Relaxed structures from a DFT study of Sb on Ga's site in GaAl7N8 (Cm)

They can include metastable forms and reference structures, such as a clean host or a free molecule. Learned potentials proposed many of the starting structures, and made any amorphous part.

A periodic cell (Al56Ga7N64Sb, charge -2), relaxed in r2SCAN:
128
Lattice="-10.0192 -6.2314 0.0014 10.0192 -6.2314 -0.0014 -0.0004 -6.2314 10.7936" pbc="T T T"
N -1.879 -9.359 0.004
Al 0.059 -9.348 0.047
N -6.869 -6.209 0.007
Al -4.975 -6.229 0.006
Ga 0.028 -6.188 -0.001
N 3.181 -6.215 0.004
Al 5.241 -6.231 0.003
N -1.94 -3.157 0.006
Al -2.546 -10.906 0.9
Al 2.568 -10.857 0.944
Al 7.394 -7.854 0.899
Al -7.431 -7.77 0.929
Al -2.467 -7.803 0.899
Al 2.545 -7.771 0.892
N -4.363 -7.744 0.924
N 0.633 -7.747 0.916
N -4.376 -4.723 0.934
Al -2.49 -4.695 0.906
Al 2.539 -4.669 0.885
N 0.626 -4.596 0.907
N 5.521 -7.859 0.99
N 5.561 -4.609 0.98
N 0.84 -10.543 1.142
N 0.769 -1.685 1.054
Al 0.026 -14.006 2.724
Al -5.034 -10.89 2.718
N -1.885 -10.913 2.688
Al 0.037 -10.868 2.704
N -6.843 -7.778 2.731
Al -4.959 -7.786 2.712
N -1.874 -7.802 2.697
Al 0.04 -7.794 2.7
N 3.081 -7.783 2.727
Al 4.967 -7.812 2.732
N 8.132 -7.793 2.67
Al -4.962 -4.678 2.721
N -1.879 -4.667 2.7
Al 0.029 -4.652 2.686
N 3.089 -4.67 2.716
N 3.192 -10.91 2.751
Al -2.49 -12.465 3.572
Al 2.525 -12.452 3.591
N 0.616 -12.449 3.612
Al -2.488 -9.364 3.584
Al 2.498 -9.357 3.593
Al -7.496 -9.332 3.595
N -4.393 -9.348 3.609
N 0.611 -9.32 3.643
N 5.629 -9.346 3.62
Al 7.525 -9.342 3.589
N -4.331 -6.234 3.571
Al -2.444 -6.236 3.595
N 0.583 -6.215 3.613
Al 2.478 -6.226 3.602
N 5.624 -6.236 3.553
N 0.63 -3.103 3.58
Ga 0.006 -15.57 5.396
N -1.895 -12.469 5.382
Al 0.013 -12.453 5.392
N 3.058 -12.456 5.402
Al -5.002 -9.354 5.387
N -1.96 -9.357 5.389
N -6.907 -9.344 5.395
Ga -0.007 -9.324 5.437
N 3.109 -9.338 5.405
Al 5.014 -9.34 5.397
N 8.075 -9.348 5.394
Ga -5.009 -6.226 5.389
N -1.896 -6.234 5.4
Al 0.012 -6.232 5.421
N 3.051 -6.229 5.405
Ga 5.008 -6.237 5.394
Al -2.482 -14.019 6.298
N 0.614 -13.977 6.317
Al 2.506 -14.02 6.298
Al -7.505 -10.894 6.31
N -4.377 -10.879 6.307
Al -2.486 -10.914 6.293
N 0.611 -10.939 6.319
Al 2.5 -10.892 6.302
N 5.634 -10.86 6.302
Al 7.527 -10.912 6.299
N -4.408 -7.83 6.288
Al -2.517 -7.799 6.275
Al 2.497 -7.789 6.325
N 5.648 -7.819 6.316
N 0.622 -4.68 6.303
N 0.606 -7.752 6.356
N -1.943 -7.799 8.045
Al -4.971 -14.032 8.096
N -1.877 -14.026 8.094
Al 0.032 -14.013 8.108
N 3.09 -14.034 8.079
Al -9.99 -10.887 8.088
N -6.846 -10.871 8.079
Al -4.971 -10.896 8.085
N -1.88 -10.915 8.089
Al 0.031 -10.909 8.1
N 3.1 -10.88 8.083
Al 4.982 -10.889 8.066
N 8.134 -10.94 8.096
Al -5.042 -7.809 8.06
N 3.168 -7.797 8.096
Al -0.026 -7.766 8.174
N 0.808 -6.183 8.752
N 5.49 -12.466 8.868
Al 7.376 -12.5 8.922
N 5.665 -9.359 8.946
N -4.365 -9.343 8.937
Al -2.457 -15.601 9.001
N 0.6 -15.572 8.998
Al 2.505 -15.581 8.989
N -4.392 -12.462 8.988
Al -2.487 -12.467 8.987
N 0.654 -12.458 8.952
Al 2.575 -12.457 9.014
Al -7.398 -12.439 8.978
N 0.62 -9.367 8.97
Al -2.478 -9.343 8.988
Al 2.503 -9.334 8.986
Sb -0.273 -6.466 10.61
Ga -5.009 -15.558 10.786
N 3.097 -15.562 10.755
N -1.939 -12.472 10.782
N 7.31 -12.49 10.763
Ga -5.012 -9.377 10.775
Al -0.011 -9.258 10.767
N 3.078 -9.322 10.774

A periodic cell (Al56Ga7N64Sb, charge -1, atomic moments summing to 0.5 μB), relaxed in r2SCAN:
128
Lattice="-10.0192 -6.2314 0.0014 10.0192 -6.2314 -0.0014 -0.0004 -6.2314 10.7936" pbc="T T T"
N -1.88 -9.365 0.011
Al 0.046 -9.361 0.024
N -6.858 -6.229 0.001
Al -4.959 -6.234 0.005
Ga 0.035 -6.222 0.001
N 3.181 -6.229 0.005
Al 5.237 -6.232 0.007
N -1.906 -3.127 0.013
Al -2.592 -10.886 0.915
Al 2.575 -10.896 0.923
Al -7.421 -7.785 0.927
Al -2.469 -7.802 0.903
N 0.647 -7.804 0.918
Al 2.562 -7.776 0.895
Al 7.392 -7.84 0.913
N -4.362 -7.749 0.927
N -4.369 -4.722 0.93
Al -2.479 -4.685 0.907
Al 2.558 -4.683 0.894
N 0.641 -4.628 0.914
N 0.758 -10.76 1.018
N 5.516 -7.862 0.989
N 5.535 -4.607 0.986
N 0.755 -1.661 1.024
Al -5.035 -10.894 2.731
N -1.884 -10.912 2.685
Al 0.028 -10.896 2.703
N 3.167 -10.913 2.725
Al -9.995 -7.791 2.731
N -6.85 -7.783 2.727
Al -4.961 -7.79 2.713
N -1.873 -7.801 2.7
Al 0.034 -7.797 2.696
N 3.089 -7.789 2.726
Al 4.976 -7.807 2.736
N 8.135 -7.793 2.677
Al -4.967 -4.678 2.713
N -1.874 -4.67 2.701
Al 0.031 -4.666 2.691
N 3.093 -4.677 2.723
Al -2.484 -12.466 3.582
N 0.615 -12.46 3.608
Al 2.525 -12.461 3.595
Al -2.492 -9.359 3.588
Al 2.521 -9.359 3.6
N 5.624 -9.351 3.615
Al -7.489 -9.339 3.601
N -4.394 -9.35 3.613
N 0.629 -9.345 3.587
Al 7.524 -9.347 3.59
N -4.345 -6.234 3.569
Al -2.454 -6.235 3.596
N 0.592 -6.23 3.601
Al 2.49 -6.232 3.604
N 5.635 -6.236 3.558
N 0.636 -3.114 3.575
Ga -5 -12.467 5.4
N -1.889 -12.468 5.389
Al 0.017 -12.46 5.398
N 3.064 -12.462 5.4
Al -4.993 -9.351 5.395
N -1.946 -9.353 5.39
N 8.077 -9.351 5.393
Ga -10.012 -9.345 5.397
N -6.9 -9.348 5.399
Ga 0.004 -9.341 5.407
N 3.118 -9.346 5.402
Al 5.025 -9.347 5.399
Ga -5.001 -6.231 5.394
N -1.888 -6.234 5.4
Al 0.018 -6.234 5.403
N 3.063 -6.234 5.403
Al -2.477 -14.021 6.302
N 0.62 -13.986 6.32
Al 2.512 -14.025 6.299
Al -7.492 -10.9 6.307
N -4.369 -10.877 6.312
Al -2.477 -10.912 6.3
N 0.62 -10.939 6.319
Al 2.509 -10.899 6.301
N 5.637 -10.867 6.307
Al 7.529 -10.913 6.3
N -4.392 -7.831 6.302
Al -2.501 -7.793 6.289
N 0.623 -7.761 6.325
Al 2.517 -7.794 6.313
N 5.651 -7.823 6.314
N 0.632 -4.694 6.3
Al -4.962 -14.034 8.095
N -1.873 -14.027 8.098
Al 0.033 -14.017 8.107
N 3.096 -14.042 8.084
Al -9.99 -10.894 8.074
N -6.844 -10.881 8.083
Al -4.96 -10.895 8.091
N -1.873 -10.91 8.097
Al 0.034 -10.911 8.104
N 3.1 -10.884 8.085
Al 4.986 -10.889 8.069
N 8.14 -10.937 8.099
Al -5.036 -7.81 8.068
N -1.908 -7.782 8.075
Al 0.002 -7.783 8.116
N 3.17 -7.805 8.089
N 0.803 -6.203 8.784
N 5.494 -12.466 8.876
Al 7.38 -12.481 8.94
Al -2.458 -15.599 9.002
N 0.604 -15.585 8.995
Al 2.508 -15.589 8.986
Al -7.379 -12.454 8.97
N -4.384 -12.464 8.99
Al -2.478 -12.467 8.991
N 0.662 -12.464 8.958
Al 2.581 -12.463 9.012
N 0.614 -9.35 8.986
N 5.665 -9.36 8.952
N -4.36 -9.34 8.951
Al -2.467 -9.339 8.996
Al 2.51 -9.337 8.986
Sb -0.194 -6.366 10.657
Ga -5.014 -15.554 10.785
N 3.073 -15.585 10.77
N -1.929 -12.471 10.79
N 7.307 -12.476 10.783
Ga -5.019 -9.382 10.781
Al 0.015 -9.313 10.791
N 3.07 -9.334 10.776

A periodic cell (Al56Ga7N64Sb, charge +1, atomic moments summing to 0.7 μB), relaxed in r2SCAN:
128
Lattice="-10.0192 -6.2314 0.0014 10.0192 -6.2314 -0.0014 -0.0004 -6.2314 10.7936" pbc="T T T"
N -1.901 -9.356 0.01
Al -4.997 -6.231 0
N -1.965 -6.232 -0.001
N 3.103 -6.232 0
Al 5.008 -6.231 0.005
N 7.86 -6.231 0.017
N -1.901 -3.107 0.009
Al -2.576 -10.862 0.938
Al 2.576 -10.885 0.922
Al -7.443 -7.809 0.924
N -4.403 -7.756 0.922
Al -2.506 -7.789 0.911
N 0.616 -7.809 0.925
Al 2.512 -7.781 0.909
N 5.58 -7.772 0.935
Al 7.444 -7.832 0.937
N -4.403 -4.706 0.922
Al -2.506 -4.674 0.911
N 0.616 -4.653 0.925
Al 2.512 -4.683 0.908
N 5.579 -4.69 0.935
N 0.668 -10.8 0.979
N 0.668 -1.663 0.979
N -1.897 -10.903 2.699
N 3.126 -10.91 2.712
N -6.893 -7.785 2.713
Al -4.994 -7.787 2.712
N -1.898 -7.795 2.702
Al 0.003 -7.787 2.704
N 3.1 -7.786 2.706
Al 4.992 -7.79 2.715
N 8.122 -7.793 2.698
Al -4.994 -4.676 2.711
N -1.899 -4.669 2.701
Al 0.003 -4.676 2.704
N 3.101 -4.677 2.706
Al 4.992 -4.672 2.715
Al -0.004 -14.041 2.755
Al -0.005 -10.885 2.755
Al -2.499 -12.463 3.602
N 0.596 -12.463 3.595
Al 2.509 -12.463 3.599
Al 7.502 -9.352 3.599
Al -7.494 -9.349 3.604
N -4.416 -9.348 3.601
Al -2.517 -9.343 3.6
N 0.628 -9.34 3.567
Al 2.525 -9.345 3.602
N 5.603 -9.347 3.599
N -4.375 -6.231 3.566
Al -2.481 -6.232 3.602
N 0.588 -6.231 3.594
Al 2.49 -6.231 3.596
N 5.629 -6.231 3.558
N 0.629 -3.123 3.567
N -1.899 -12.463 5.397
Al 0.004 -12.462 5.405
N 3.052 -12.463 5.397
Ga 5.007 -12.462 5.398
Ga -0.006 -9.351 5.392
N 3.111 -9.353 5.398
N -6.908 -9.341 5.399
Al -5.003 -9.347 5.4
N -1.956 -9.345 5.397
Al 5.016 -9.347 5.399
N 8.063 -9.35 5.395
Ga 10.014 -9.342 5.391
N -1.898 -6.232 5.404
Al 0.008 -6.231 5.388
N 3.056 -6.232 5.394
Ga 5.009 -6.231 5.397
Al -2.497 -14.018 6.302
N 0.612 -13.988 6.32
Al 2.506 -14.023 6.302
Al -7.499 -10.898 6.294
N -4.386 -10.872 6.316
Al -2.497 -10.908 6.301
N 0.612 -10.937 6.319
Al 2.506 -10.903 6.302
N 5.624 -10.872 6.321
Al 7.514 -10.91 6.299
N -4.395 -7.821 6.322
Al -2.505 -7.785 6.3
N 0.625 -7.765 6.292
Al 2.52 -7.797 6.293
N 5.633 -7.821 6.314
N 0.625 -4.697 6.291
Al 0.007 -7.818 8.039
Al 0.007 -4.645 8.039
N -1.897 -14.02 8.1
Al 0.003 -14.015 8.096
N 3.102 -14.026 8.095
N -6.879 -10.884 8.086
Al -4.984 -10.893 8.09
N -1.897 -10.906 8.1
Al 0.003 -10.911 8.096
N 3.102 -10.9 8.095
Al 4.995 -10.899 8.091
N 8.131 -10.921 8.102
Al -5.024 -7.796 8.092
N -1.889 -7.774 8.103
N 3.14 -7.811 8.084
Al 5.036 -7.802 8.089
N 0.73 -6.231 8.79
Al -7.401 -12.463 8.945
Al -2.484 -15.583 8.993
N 0.592 -15.588 8.995
Al 2.503 -15.578 8.983
N -4.421 -12.463 8.994
Al -2.512 -12.463 8.989
N 0.623 -12.463 8.958
Al 2.521 -12.463 8.993
N 5.563 -12.463 8.982
Al 7.438 -12.463 8.952
N 5.645 -9.356 8.956
N -4.374 -9.339 8.958
Al -2.484 -9.344 8.993
N 0.592 -9.338 8.995
Al 2.503 -9.348 8.984
Sb -0.021 -6.232 10.747
N 3.052 -15.574 10.784
Al 0.001 -15.531 10.79
N -6.931 -12.463 10.79
Ga -0.009 -12.463 10.79
Al 0.001 -9.395 10.79
N 3.052 -9.353 10.784
Ga -5.019 -9.35 10.783
Ga 5 -9.344 10.782

A periodic cell (Al28Ga3N32Sb, charge +2), relaxed in HSE06:
64
Lattice="-5.0094 -6.2314 -5.3961 5.0094 -6.2314 5.3961 -5.0098 -6.2314 5.3975" pbc="T T T"
Al -5.018 -7.802 -2.638
N -4.378 -9.351 -1.839
Al -2.484 -9.347 -1.802
N -4.412 -6.229 -1.814
Al -2.502 -6.231 -1.8
Al -2.484 -3.113 -1.801
N -6.949 -12.461 0.001
Al -5.018 -12.462 0.002
N -1.896 -9.354 0.002
N -6.959 -9.339 -0.004
Ga -5.01 -9.343 -0.011
Al -5 -6.231 -0.003
N -1.948 -6.23 -0.003
N -1.897 -3.105 0.002
Al -7.434 -10.882 0.92
N -4.413 -10.937 0.918
Al -2.541 -10.853 0.932
N 0.632 -10.852 0.929
N -4.386 -7.759 0.907
Al -2.493 -7.786 0.896
N 0.623 -7.812 0.925
Al -2.493 -4.674 0.897
N 0.623 -4.647 0.924
N 0.634 -1.609 0.93
N -6.901 -14.019 2.709
Al -5.002 -14.009 2.711
N -1.895 -14.02 2.696
N -6.903 -10.904 2.709
Al -5.003 -10.914 2.711
N -1.895 -10.901 2.694
Al -5.018 -7.834 2.65
N -1.897 -7.799 2.694
Al 0.003 -7.793 2.695
N -1.896 -4.662 2.695
Al 0.003 -4.666 2.695
Al -0.008 -10.889 2.758
N -4.369 -6.229 3.527
Al 2.455 -6.229 3.535
N -4.415 -15.584 3.598
Al -2.508 -15.579 3.593
N -4.38 -12.461 3.565
Al -2.489 -12.46 3.602
N -4.415 -9.34 3.598
Al -2.509 -9.344 3.593
N 0.631 -9.34 3.557
Al -2.41 -6.23 3.564
N 0.575 -6.23 3.603
Al -5.014 -15.514 5.381
Ga -5.01 -12.461 5.396
N -1.893 -12.461 5.395
Al -5.014 -9.408 5.381
N -1.949 -9.353 5.391
Ga 0 -9.347 5.386
Sb -4.994 -6.232 5.396
N 3.045 -6.228 5.392
Al -2.495 -14.007 6.292
Al -2.495 -10.915 6.293
N 0.623 -10.932 6.3
Al -2.424 -7.809 6.316
N 0.6 -7.753 6.314
Al 2.471 -7.836 6.329
Al -0.007 -10.856 8.043
N -1.894 -14.01 8.1
N -1.893 -10.912 8.1

A periodic cell (Al28Ga3N32Sb, charge +1, net moment 1 μB), relaxed in HSE06:
64
Lattice="-5.0094 -6.2314 -5.3961 5.0094 -6.2314 5.3961 -5.0098 -6.2314 5.3975" pbc="T T T"
Al -5.007 -7.804 -2.653
N -4.373 -9.357 -1.834
Al -2.478 -9.353 -1.797
Al -7.515 -9.347 -1.804
N -4.414 -6.23 -1.807
Al -2.508 -6.23 -1.796
Al -2.479 -3.106 -1.797
Al -4.991 -12.461 0.005
N -2.158 -12.461 0.015
N -1.897 -9.36 0.007
N -6.961 -9.338 -0.007
Ga -5.018 -9.341 -0.015
Al -5 -6.23 -0.004
N -1.949 -6.23 0.001
Ga 0 -6.23 0
N -1.897 -3.099 0.006
Al -7.436 -10.888 0.925
N -4.443 -10.919 0.937
Al -2.566 -10.862 0.934
N -4.383 -7.766 0.891
Al -2.49 -7.792 0.898
N 0.629 -7.811 0.913
Al -2.49 -4.667 0.898
N 0.629 -4.648 0.913
N 0.674 -10.815 0.965
N 0.673 -1.644 0.965
Al -5 -7.814 2.647
N -6.9 -14.017 2.724
Al -5.009 -14.019 2.725
N -1.896 -14.022 2.697
N -6.9 -10.905 2.724
Al -5.009 -10.904 2.725
N -1.896 -10.9 2.698
Al 0.002 -10.886 2.743
N -1.88 -7.811 2.688
Al 0.008 -7.799 2.684
Al 0.008 -4.661 2.684
N -1.88 -4.648 2.688
N -4.284 -6.23 3.412
N -4.412 -15.59 3.603
N -4.377 -12.461 3.564
Al -2.481 -12.461 3.6
N -4.412 -9.333 3.603
Al -2.506 -9.343 3.592
N 0.636 -9.334 3.563
Al -2.391 -6.229 3.554
N 0.55 -6.23 3.58
Al 2.436 -6.23 3.556
Al -5.005 -15.543 5.397
N -1.893 -12.461 5.396
Al -5.005 -9.38 5.397
N -1.952 -9.353 5.389
Ga -0.009 -9.349 5.382
N -1.916 -6.23 5.395
Al -2.49 -14.01 6.295
Al -2.49 -10.913 6.296
N 0.626 -10.926 6.287
Al -2.427 -7.803 6.321
N 0.566 -7.772 6.333
Al 2.443 -7.828 6.33
Al 0.009 -10.877 8.043
N -1.89 -14.004 8.101
N -1.89 -10.918 8.101
Sb -0.021 -12.461 10.753

A periodic cell (Al28Ga3N32Sb), relaxed in HSE06:
64
Lattice="-5.0094 -6.2314 -5.3961 5.0094 -6.2314 5.3961 -5.0098 -6.2314 5.3975" pbc="T T T"
Al -4.981 -7.8 -2.686
N -4.369 -9.355 -1.839
Al -2.473 -9.367 -1.791
N -4.413 -6.23 -1.808
Al -2.508 -6.23 -1.791
Al -2.473 -3.092 -1.791
N -6.812 -12.461 0.004
Al -4.758 -12.461 0.006
N -1.886 -9.377 0.013
N -6.958 -9.316 -0.02
Ga -5.027 -9.305 -0.016
Al -5.001 -6.23 -0.008
N -1.939 -6.229 0.006
N -1.886 -3.082 0.013
Al -7.355 -10.905 0.911
Al -2.628 -10.879 0.92
Al -2.488 -7.798 0.897
N 0.627 -7.824 0.9
N -4.379 -7.739 0.902
Al -2.488 -4.661 0.897
N 0.627 -4.635 0.9
N -4.512 -10.823 0.99
N 0.761 -10.834 0.951
N 0.762 -1.626 0.952
N -6.905 -14.022 2.75
N -1.882 -14.017 2.674
N -6.905 -10.9 2.749
N -1.882 -10.905 2.674
Al 0.029 -10.891 2.71
Al -4.977 -7.788 2.674
N -1.891 -7.826 2.679
Al -0.012 -7.812 2.663
N -1.891 -4.633 2.679
Al -0.012 -4.648 2.663
Al -5.025 -14.036 2.751
Al -5.025 -10.886 2.751
N -4.23 -6.23 3.492
N 0.48 -6.23 3.47
N -4.408 -15.601 3.616
Al -2.505 -15.568 3.584
N -4.369 -12.461 3.56
Al -2.471 -12.461 3.579
Al -2.505 -9.354 3.585
N -4.409 -9.321 3.616
N 0.64 -9.336 3.557
Al -2.328 -6.23 3.59
Al 2.376 -6.23 3.555
Al -4.982 -15.578 5.405
Ga -5 -12.461 5.396
N -1.895 -12.461 5.387
N -1.949 -9.374 5.376
Ga -0.018 -9.385 5.38
Al -4.982 -9.345 5.405
N 2.279 -6.229 5.388
Sb 4.979 -6.231 5.379
Al -2.491 -14.008 6.296
N 0.63 -10.952 6.298
Al -2.491 -10.914 6.296
Al -2.345 -7.786 6.307
Al 2.381 -7.812 6.317
N 0.498 -7.868 6.386
N -1.879 -13.993 8.101
N -1.879 -10.929 8.101
Al 0.032 -10.903 8.07

A periodic cell (Al28Ga3N32Sb, charge -1, net moment 1 μB), relaxed in HSE06:
64
Lattice="-5.0094 -6.2314 -5.3961 5.0094 -6.2314 5.3961 -5.0098 -6.2314 5.3975" pbc="T T T"
Al -4.961 -7.786 -2.679
Al -2.463 -9.359 -1.786
Al -7.502 -9.332 -1.818
N -4.356 -9.349 -1.828
N -4.403 -6.219 -1.792
Al -2.499 -6.223 -1.788
Al -2.478 -3.098 -1.801
N -6.789 -12.45 0.006
Al -4.755 -12.448 0.004
N -1.883 -9.364 0.015
N -6.934 -9.309 -0.037
Ga -5.012 -9.3 -0.004
Al -4.996 -6.226 0.003
N -1.938 -6.23 0.01
N -1.91 -3.108 0.011
Al -7.382 -10.893 0.91
Al -2.588 -10.884 0.913
Al -2.492 -7.795 0.905
N 0.621 -7.804 0.883
N -4.383 -7.735 0.921
Al -2.494 -4.668 0.9
N 0.625 -4.611 0.884
N -4.483 -10.818 0.989
N 0.8 -10.759 0.993
N 0.8 -1.647 1.008
N -1.869 -14.01 2.663
Al -5.004 -10.88 2.745
N -1.87 -10.898 2.677
Al 0.049 -10.888 2.679
Al -4.989 -7.768 2.719
N -1.877 -7.817 2.682
Al 0 -7.809 2.653
N -1.87 -4.621 2.672
Al 0.004 -4.631 2.653
N -6.882 -14.015 2.76
Al -5.008 -14.026 2.755
N -6.88 -10.903 2.753
N -4.196 -6.193 3.44
N 0.488 -6.22 3.458
Al 2.38 -6.241 3.538
N -4.394 -15.586 3.612
N -4.355 -12.454 3.559
Al -2.458 -12.452 3.572
N -4.383 -9.328 3.606
Al -2.491 -9.348 3.585
N 0.638 -9.327 3.567
Al -2.322 -6.213 3.593
Sb 4.86 -6.375 5.293
Al -4.965 -15.603 5.417
N -1.893 -12.453 5.383
Ga -4.997 -12.443 5.393
N -1.936 -9.362 5.38
Ga -0.01 -9.376 5.379
Al -4.993 -9.288 5.39
N 2.276 -6.23 5.375
Al -2.501 -14.014 6.274
Al -2.495 -10.9 6.289
N 0.625 -10.941 6.299
Al -2.339 -7.77 6.316
Al 2.389 -7.82 6.3
N 0.507 -7.857 6.388
N -1.903 -14.005 8.066
N -1.876 -10.925 8.098
Al 0.044 -10.891 8.078

A periodic cell (Al28Ga3N32Sb, charge -2), relaxed in HSE06:
64
Lattice="-5.0094 -6.2314 -5.3961 5.0094 -6.2314 5.3961 -5.0098 -6.2314 5.3975" pbc="T T T"
Al -4.968 -7.793 -2.683
Al -7.508 -9.352 -1.826
N -4.362 -9.363 -1.83
Al -2.474 -9.379 -1.785
N -4.416 -6.233 -1.778
Al -2.513 -6.241 -1.785
Al -2.517 -3.133 -1.819
N -6.915 -9.32 -0.066
N -6.807 -12.457 0.011
N -1.897 -9.38 0.014
Ga -5.005 -9.32 -0.002
Al -5.018 -6.251 0.017
N -1.966 -6.256 0.015
Ga -0.014 -6.201 -0.011
N -1.961 -3.161 0.003
Al -7.399 -10.88 0.927
Al -2.559 -10.922 0.901
N -4.401 -7.759 0.936
Al -2.512 -7.819 0.917
N 0.588 -7.776 0.863
Al -2.525 -4.699 0.904
N 0.6 -4.604 0.869
N -4.468 -10.847 0.98
N 0.797 -1.686 1.033
N 0.877 -10.558 1.122
Al -0.006 -7.829 2.644
Al -0.007 -4.638 2.64
N -1.881 -14.028 2.651
Al -4.994 -10.905 2.737
N -1.876 -10.922 2.678
Al 0.048 -10.888 2.679
N -1.882 -7.838 2.688
N -1.878 -4.639 2.667
N -6.888 -14.033 2.769
Al -5.017 -14.046 2.769
N -6.858 -10.936 2.772
Al -5.027 -7.79 2.761
N -4.193 -6.21 3.396
Al 2.359 -6.282 3.518
N 0.471 -6.23 3.452
N -4.402 -15.604 3.618
N -4.358 -12.476 3.558
Al -2.463 -12.472 3.571
N -4.376 -9.368 3.593
Al -2.497 -9.371 3.584
N 0.604 -9.325 3.615
Al -2.343 -6.227 3.596
Sb 4.751 -6.511 5.217
Al -4.969 -15.622 5.437
N -1.914 -12.472 5.384
N -1.954 -9.373 5.387
Ga -0.033 -9.388 5.406
Al -5.037 -9.256 5.363
N 2.263 -6.268 5.36
Al 0.233 -6.234 5.396
Al -2.538 -14.053 6.254
N 0.596 -10.961 6.312
Al -2.522 -10.912 6.285
Al 2.371 -7.863 6.287
Al -2.366 -7.777 6.324
N 0.493 -7.864 6.404
N -1.951 -14.046 8.032
N -1.896 -10.95 8.098
Al 0.03 -10.916 8.096

A periodic cell (Al28Ga3N32Sb, charge -3, net moment 1 μB), relaxed in HSE06:
64
Lattice="-5.0094 -6.2314 -5.3961 5.0094 -6.2314 5.3961 -5.0098 -6.2314 5.3975" pbc="T T T"
Al -4.974 -7.782 -2.726
Al -7.511 -9.363 -1.818
N -4.37 -9.355 -1.829
Al -2.484 -9.369 -1.799
N -4.416 -6.237 -1.776
Al -2.512 -6.245 -1.783
Al -2.517 -3.14 -1.819
N -6.913 -9.328 -0.062
N -6.779 -12.462 0.01
N -1.918 -9.363 0.012
Al 0.024 -9.429 0.026
Ga -5.005 -9.314 -0.006
N -1.97 -6.253 0.019
Al -5.018 -6.248 0.021
Ga -0.018 -6.211 -0.011
N -1.964 -3.169 0.003
Al -0.024 -2.997 -0.016
N 0.584 -7.797 0.847
Al -7.385 -10.892 0.926
Al -2.568 -10.909 0.904
N -4.41 -7.759 0.935
Al -2.522 -7.81 0.924
Al -2.533 -4.701 0.917
N 0.592 -4.614 0.854
N -4.48 -10.833 0.993
N 0.851 -1.745 1.045
N 0.897 -10.558 1.128
Al 0.012 -7.839 2.638
Al 0.009 -4.637 2.635
N -1.897 -14.039 2.679
Al -4.995 -10.894 2.748
N -1.893 -10.914 2.688
Al 0.037 -10.909 2.664
N -1.858 -7.851 2.679
N -1.859 -4.635 2.669
Al -5.002 -14.052 2.764
N -6.869 -14.025 2.774
N -6.855 -10.941 2.776
Al -5.025 -7.762 2.776
N -4.137 -6.235 3.355
N 0.484 -6.235 3.435
Al 2.396 -6.266 3.523
N -4.4 -15.612 3.616
N -4.358 -12.472 3.559
Al -2.467 -12.475 3.573
Al -2.501 -9.358 3.588
N -4.388 -9.348 3.604
N 0.609 -9.341 3.607
Al -2.33 -6.238 3.591
Sb 4.595 -6.403 5.267
N -1.917 -12.474 5.385
N -1.928 -9.377 5.369
Ga -0.013 -9.394 5.407
Al 0.237 -6.234 5.396
N 2.203 -6.246 5.363
Al -2.544 -14.063 6.25
N 0.589 -10.963 6.326
Al -2.531 -10.898 6.268
Al -2.358 -7.787 6.318
Al 2.413 -7.841 6.287
N 0.511 -7.872 6.404
N -1.954 -14.056 8.026
Al 0.017 -10.955 8.139
N -1.919 -10.925 8.062

A periodic cell (Al28Ga3N32Sb, charge -4), relaxed in HSE06:
64
Lattice="-5.0094 -6.2314 -5.3961 5.0094 -6.2314 5.3961 -5.0098 -6.2314 5.3975" pbc="T T T"
Al -4.98 -7.759 -2.77
Al -7.503 -9.36 -1.813
N -4.373 -9.343 -1.823
Al -2.495 -9.335 -1.822
N -4.408 -6.23 -1.783
Al -2.504 -6.23 -1.788
Al -2.496 -3.126 -1.822
N -6.901 -9.324 -0.058
Ga -4.996 -9.308 -0.016
N -1.94 -9.319 0.002
Al -5.007 -6.23 0.018
N -1.968 -6.231 0.017
N -1.942 -3.143 0.001
N 0.597 -7.818 0.827
N 0.597 -4.638 0.827
Al -7.357 -10.895 0.917
Al -2.562 -10.88 0.9
N -4.417 -7.756 0.915
Al -2.532 -7.778 0.929
Al -2.533 -4.682 0.929
N -4.478 -10.828 0.994
N 0.926 -10.572 1.107
N 0.925 -1.877 1.101
Al 0.03 -10.93 2.628
Al 0.039 -7.84 2.619
Al 0.039 -4.62 2.619
N -1.909 -14.033 2.7
N -1.908 -10.89 2.699
N -1.82 -7.855 2.663
N -1.821 -4.606 2.663
N -6.838 -13.996 2.774
Al -4.979 -14.045 2.752
N -6.838 -10.928 2.774
Al -4.98 -10.877 2.752
Al -4.999 -7.72 2.773
N -4.048 -6.231 3.207
N 0.503 -6.23 3.414
Al 2.431 -6.23 3.511
N -4.388 -15.605 3.604
N -4.35 -12.461 3.554
Al -2.462 -12.462 3.576
N -4.388 -9.319 3.604
Al -2.494 -9.331 3.584
N 0.635 -9.347 3.577
Al -2.303 -6.23 3.561
N -1.892 -9.367 5.34
N 2.191 -6.227 5.347
Sb 4.475 -6.235 5.338
Al -5.003 -15.7 5.397
Ga -5.026 -12.46 5.379
N -1.909 -12.461 5.384
Ga 0.014 -9.382 5.382
Al -5.005 -9.22 5.395
N -1.749 -6.229 5.392
Al 0.243 -6.229 5.382
Al -2.53 -14.056 6.245
Al -2.529 -10.868 6.246
N 0.592 -10.936 6.312
Al -2.345 -7.796 6.312
Al 2.451 -7.809 6.294
N 0.534 -7.862 6.391
N -1.934 -14.038 8.027
N -1.932 -10.886 8.028
Al 0.012 -10.973 8.17
